Relaxed surfaces of Cr5O12 (Pbcn)

Miller indices refer to the conventional cell with roughly a = 12.0 Å, b = 8.2 Å, c = 8.2 Å. A slab's termination, or an adsorbate's site, needn't be the most stable one. Unless it was free, the lattice is the bulk crystal's, which may come from another functional.

A (100) slab with H added as an adsorbate (Cr20HO48, net moment 1 μB), relaxed in r2SCAN+U with the first 18 atoms held:
69
Lattice="8.1901 0 0 0 8.2127 0 0 0 26.3564" pbc="T T F"
O 5.265 3.729 5.69
O 1.16 4.461 5.699
O 3.359 2.068 6.142
O 7.458 6.142 6.14
Cr 4.321 3.129 6.788
Cr 0.224 5.08 6.793
O 7.491 3.93 7.618
O 3.403 4.293 7.598
O 6.975 0.191 7.813
O 2.88 8.027 7.807
O 0.985 1.793 7.931
O 5.083 6.421 7.933
Cr 7.278 2.132 8.014
O 5.34 2.292 8.003
O 1.248 5.919 8.002
Cr 3.186 6.086 8.011
Cr 2.043 0.839 8.766
Cr 6.139 7.376 8.77
O 3.083 1.803 9.629
O 7.176 6.409 9.629
O 5.258 0.095 9.784
O 1.163 8.117 9.779
Cr 4.979 2.04 9.915
O 7.011 2.255 9.913
O 2.91 5.954 9.904
Cr 0.879 6.171 9.917
O 4.813 3.958 10.141
O 0.724 4.252 10.148
Cr 7.971 3.238 11.035
Cr 3.867 4.974 11.02
O 2.907 0.05 11.931
O 4.811 1.826 11.856
O 2.911 4.147 11.92
O 7.005 4.077 11.911
O 0.713 6.385 11.854
O 0.726 2.309 12.023
O 4.814 5.935 11.976
O 7.009 8.174 11.951
Cr 3.874 0.869 12.823
Cr 7.974 7.338 12.835
O 0.727 0.147 13.705
O 4.809 8.049 13.698
Cr 4.967 6.122 13.901
O 2.925 1.851 13.952
Cr 0.913 2.112 13.958
O 7.005 6.352 13.955
O 5.252 4.173 14.06
O 7.191 2.301 14.227
O 1.056 4.028 14.227
O 3.075 5.878 14.177
Cr 6.131 3.242 15.075
Cr 2.146 4.911 15.161
Cr 3.2 1.935 15.844
O 5.286 6.336 15.834
O 1.257 1.738 15.879
O 5.107 2.238 15.897
Cr 7.206 6.206 15.851
O 2.992 3.821 16.065
O 6.94 4.268 16.065
O 0.94 5.903 16.137
O 7.391 8.034 16.201
O 3.431 0.127 16.263
H 1.403 6.468 16.793
Cr 0.225 0.868 17.04
Cr 4.273 7.134 17.053
O 3.212 6.08 17.59
O 7.569 1.913 17.851
O 1.161 0.038 18.007
O 5.193 7.64 18.216

A (100) slab with H added as an adsorbate (Cr20HO48, net moment 1 μB), relaxed in r2SCAN+U with the first 18 atoms held:
69
Lattice="8.1901 0 0 0 8.2127 0 0 0 26.3564" pbc="T T F"
O 5.265 3.729 5.69
O 1.16 4.461 5.699
O 3.359 2.068 6.142
O 7.458 6.142 6.14
Cr 4.321 3.129 6.788
Cr 0.224 5.08 6.793
O 7.491 3.93 7.618
O 3.403 4.293 7.598
O 6.975 0.191 7.813
O 2.88 8.027 7.807
O 0.985 1.793 7.931
O 5.083 6.421 7.933
Cr 7.278 2.132 8.014
O 5.34 2.292 8.003
O 1.248 5.919 8.002
Cr 3.186 6.086 8.011
Cr 2.043 0.839 8.766
Cr 6.139 7.376 8.77
O 3.081 1.806 9.628
O 7.177 6.407 9.629
O 5.259 0.098 9.782
O 1.165 8.113 9.779
Cr 4.977 2.047 9.917
O 7.007 2.257 9.91
O 2.912 5.956 9.906
Cr 0.882 6.166 9.913
O 0.73 4.243 10.148
O 4.822 3.971 10.159
Cr 7.973 3.229 11.031
Cr 3.872 4.988 11.036
O 2.918 0.048 11.933
O 4.821 1.837 11.854
O 7.016 4.069 11.915
O 2.908 4.153 11.921
O 0.698 6.366 11.852
O 7.008 8.174 11.937
O 0.716 2.273 12.005
O 4.791 5.952 12.014
Cr 3.874 0.887 12.822
Cr 7.96 7.328 12.822
O 0.735 0.123 13.692
O 4.802 8.085 13.737
O 2.926 1.866 13.927
Cr 0.906 2.043 13.938
O 6.982 6.362 13.946
Cr 4.953 6.169 13.957
O 1.151 3.989 14.098
O 5.263 4.218 14.074
O 7.201 2.31 14.222
O 3.063 5.912 14.264
Cr 6.159 3.281 15.069
Cr 2.024 4.932 15.111
Cr 7.25 6.229 15.834
O 1.298 1.702 15.852
Cr 3.238 1.952 15.872
O 5.128 2.325 15.917
O 5.286 6.39 15.888
O 0.962 5.898 15.971
O 2.859 3.917 16.073
O 6.983 4.298 16.056
O 7.422 8.064 16.129
O 3.58 0.342 16.701
Cr 0.243 0.86 17.021
Cr 4.466 7.226 17.242
O 7.577 1.93 17.786
H 2.353 6.49 17.798
O 1.126 0.03 18.036
O 3.269 6.218 17.989
O 5.592 7.658 18.235

A (100) slab with H added as an adsorbate (Cr20HO48, net moment 1 μB), relaxed in r2SCAN+U with the first 18 atoms held:
69
Lattice="8.1901 0 0 0 8.2127 0 0 0 26.3564" pbc="T T F"
O 5.265 3.729 5.69
O 1.16 4.461 5.699
O 3.359 2.068 6.142
O 7.458 6.142 6.14
Cr 4.321 3.129 6.788
Cr 0.224 5.08 6.793
O 7.491 3.93 7.618
O 3.403 4.293 7.598
O 6.975 0.191 7.813
O 2.88 8.027 7.807
O 0.985 1.793 7.931
O 5.083 6.421 7.933
Cr 7.278 2.132 8.014
O 5.34 2.292 8.003
O 1.248 5.919 8.002
Cr 3.186 6.086 8.011
Cr 2.043 0.839 8.766
Cr 6.139 7.376 8.77
O 3.082 1.805 9.629
O 7.177 6.408 9.628
O 5.258 0.099 9.782
O 1.166 8.114 9.779
Cr 4.978 2.047 9.914
O 7.006 2.257 9.909
O 2.915 5.956 9.906
Cr 0.882 6.166 9.916
O 4.825 3.972 10.15
O 0.732 4.245 10.151
Cr 7.972 3.231 11.033
Cr 3.878 4.988 11.029
O 2.928 0.044 11.941
O 4.812 1.841 11.858
O 2.923 4.15 11.916
O 7.011 4.071 11.915
O 0.71 6.376 11.851
O 7.016 8.183 11.929
O 0.71 2.274 12.008
O 4.81 5.955 12.003
Cr 3.881 0.884 12.829
Cr 7.968 7.339 12.819
O 0.725 0.134 13.701
O 4.83 8.087 13.722
O 2.917 1.853 13.947
Cr 4.961 6.163 13.922
O 6.991 6.377 13.946
Cr 0.885 2.089 13.954
O 1.143 3.983 14.062
O 5.259 4.218 14.065
O 7.171 2.295 14.225
O 3.103 5.968 14.246
Cr 6.14 3.278 15.067
Cr 2.039 4.969 15.074
Cr 3.198 2.088 15.822
Cr 7.344 6.208 15.822
O 1.272 1.78 15.88
O 5.101 2.318 15.927
O 5.318 6.391 15.916
O 2.945 3.911 16.045
O 6.981 4.284 16.041
O 0.953 5.862 16.055
O 7.487 8.036 16.235
O 3.538 0.225 16.273
Cr 4.383 7.291 17.046
Cr 0.309 0.872 17.067
H 2.338 6.695 17.843
O 7.631 1.887 17.888
O 3.238 6.301 17.858
O 1.292 0.084 18.037
O 5.349 7.904 18.1

A (100) slab with H added as an adsorbate (Cr20HO48, net moment 1 μB), relaxed in r2SCAN+U with the first 18 atoms held:
69
Lattice="8.1901 0 0 0 8.2127 0 0 0 26.3564" pbc="T T F"
O 5.265 3.729 5.69
O 1.16 4.461 5.699
O 3.359 2.068 6.142
O 7.458 6.142 6.14
Cr 4.321 3.129 6.788
Cr 0.224 5.08 6.793
O 7.491 3.93 7.618
O 3.403 4.293 7.598
O 6.975 0.191 7.813
O 2.88 8.027 7.807
O 0.985 1.793 7.931
O 5.083 6.421 7.933
Cr 7.278 2.132 8.014
O 5.34 2.292 8.003
O 1.248 5.919 8.002
Cr 3.186 6.086 8.011
Cr 2.043 0.839 8.766
Cr 6.139 7.376 8.77
O 3.081 1.805 9.629
O 7.177 6.407 9.628
O 5.258 0.098 9.783
O 1.165 8.113 9.778
Cr 4.977 2.046 9.916
O 7.007 2.257 9.91
O 2.913 5.956 9.905
Cr 0.882 6.165 9.913
O 4.822 3.969 10.149
O 0.73 4.244 10.154
Cr 7.97 3.231 11.036
Cr 3.874 4.985 11.028
O 0.71 6.377 11.849
O 2.911 0.057 11.948
O 4.809 1.841 11.858
O 7.008 4.072 11.916
O 2.916 4.15 11.918
O 7.018 8.188 11.924
O 0.705 2.278 12.016
O 4.805 5.95 11.997
Cr 3.875 0.89 12.833
Cr 7.968 7.343 12.812
O 0.73 0.133 13.702
O 4.818 8.079 13.711
Cr 4.973 6.154 13.93
O 6.994 6.374 13.928
O 2.92 1.866 13.959
Cr 0.885 2.046 13.965
O 1.155 4.008 14.104
O 5.261 4.214 14.07
O 7.179 2.302 14.25
O 3.079 5.907 14.22
Cr 6.152 3.296 15.093
Cr 2.033 4.962 15.095
Cr 7.279 6.282 15.821
O 1.268 1.758 15.856
Cr 3.189 2.028 15.856
O 0.991 5.953 15.914
O 5.329 6.402 15.859
O 5.092 2.372 15.961
O 7.001 4.331 16.03
O 2.861 3.953 16.082
O 3.473 0.24 16.29
O 7.471 8.048 16.272
Cr 0.25 0.953 17.128
Cr 4.365 7.269 17.075
O 7.629 2.109 17.791
O 3.321 6.284 17.75
H 1.885 7.621 17.948
O 5.327 7.846 18.169
O 1.272 0.104 18.254

A (100) slab with H added as an adsorbate (Cr20HO48, net moment 1 μB), relaxed in r2SCAN+U with the first 18 atoms held:
69
Lattice="8.1901 0 0 0 8.2127 0 0 0 26.3564" pbc="T T F"
O 5.265 3.729 5.69
O 1.16 4.461 5.699
O 3.359 2.068 6.142
O 7.458 6.142 6.14
Cr 4.321 3.129 6.788
Cr 0.224 5.08 6.793
O 7.491 3.93 7.618
O 3.403 4.293 7.598
O 6.975 0.191 7.813
O 2.88 8.027 7.807
O 0.985 1.793 7.931
O 5.083 6.421 7.933
Cr 7.278 2.132 8.014
O 5.34 2.292 8.003
O 1.248 5.919 8.002
Cr 3.186 6.086 8.011
Cr 2.043 0.839 8.766
Cr 6.139 7.376 8.77
O 3.081 1.805 9.628
O 7.177 6.407 9.628
O 5.259 0.098 9.781
O 1.165 8.113 9.779
Cr 4.977 2.047 9.917
O 7.007 2.257 9.91
O 2.912 5.956 9.906
Cr 0.882 6.165 9.912
O 0.73 4.243 10.147
O 4.822 3.971 10.159
Cr 7.974 3.228 11.031
Cr 3.871 4.987 11.036
O 2.917 0.048 11.933
O 4.822 1.835 11.854
O 7.016 4.068 11.916
O 2.908 4.152 11.919
O 0.696 6.366 11.851
O 7.007 8.174 11.936
O 0.717 2.271 12.004
O 4.79 5.952 12.013
Cr 3.875 0.886 12.821
Cr 7.958 7.327 12.821
O 0.734 0.122 13.69
O 4.801 8.084 13.737
O 2.928 1.867 13.927
Cr 0.906 2.042 13.937
O 6.979 6.361 13.944
Cr 4.949 6.166 13.958
O 1.151 3.986 14.098
O 5.262 4.217 14.073
O 7.202 2.31 14.219
O 3.059 5.911 14.258
Cr 6.16 3.281 15.067
Cr 2.022 4.931 15.11
Cr 7.247 6.226 15.831
O 1.3 1.699 15.851
Cr 3.241 1.954 15.867
O 5.131 2.322 15.914
O 5.28 6.388 15.889
O 0.957 5.897 15.962
O 2.862 3.916 16.07
O 6.982 4.297 16.056
O 7.417 8.065 16.118
O 3.575 0.352 16.701
Cr 0.246 0.848 17.012
Cr 4.464 7.231 17.245
O 7.59 1.918 17.787
H 2.338 6.593 17.878
O 1.12 0 18.021
O 3.247 6.262 18.008
O 5.591 7.677 18.233
